Relaxed crystal structures

Ba3In2Sb4 (Pnnm), relaxed in r2SCAN+rVV10:
{"group": "Pnnm", "cell": {"a": 7.653, "b": 18.324, "c": 4.843}, "sites": [["Ba", "2a", 0, 0, 0], ["Ba", "4g", 0.3007, 0.1989, 0], ["In", "4g", 0.1402, 0.4138, 0], ["Sb", "4g", 0.2292, 0.5666, 0], ["Sb", "4g", 0.2367, 0.8352, 0]]}

Sr3B2N4 (Pm-3m), relaxed in r2SCAN+rVV10:
{"group": "Pm-3m", "cell": {"a": 7.607}, "sites": [["Sr", "1a", 0, 0, 0], ["Sr", "8g", 0.2628, 0.2628, 0.2628], ["B", "3c", 0, 0.5, 0.5], ["B", "3d", 0.5, 0, 0], ["N", "6e", 0.3245, 0, 0], ["N", "6f", 0.1759, 0.5, 0.5]]}

Ba3Al2N4 (Pnna), relaxed in r2SCAN+rVV10:
{"group": "Pnna", "cell": {"a": 6.19, "b": 10.154, "c": 10.01}, "sites": [["Ba", "4c", 0.25, 0, 0.0936], ["Ba", "8e", 0.1186, 0.1564, 0.4148], ["Al", "4c", 0.25, 0, 0.7688], ["Al", "4d", 0.6724, 0.25, 0.25], ["N", "8e", 0.0341, 0.0984, 0.6724], ["N", "8e", 0.1451, 0.6458, 0.6316]]}
